Relaxed crystal structures

LiN (Immm), relaxed in r2SCAN+rVV10:
{"group": "Immm", "cell": {"a": 3.006, "b": 4.408, "c": 5.37}, "sites": [["Li", "4j", 0.5, 0, 0.2536], ["N", "4g", 0, 0.144, 0]]}

Zr2NH2 (P-3m1), relaxed in r2SCAN+rVV10:
{"group": "P-3m1", "cell": {"a": 3.277, "c": 5.472}, "sites": [["Zr", "2d", "1/3", "2/3", 0.2338], ["N", "1a", 0, 0, 0], ["H", "2d", "1/3", "2/3", 0.6135]]}
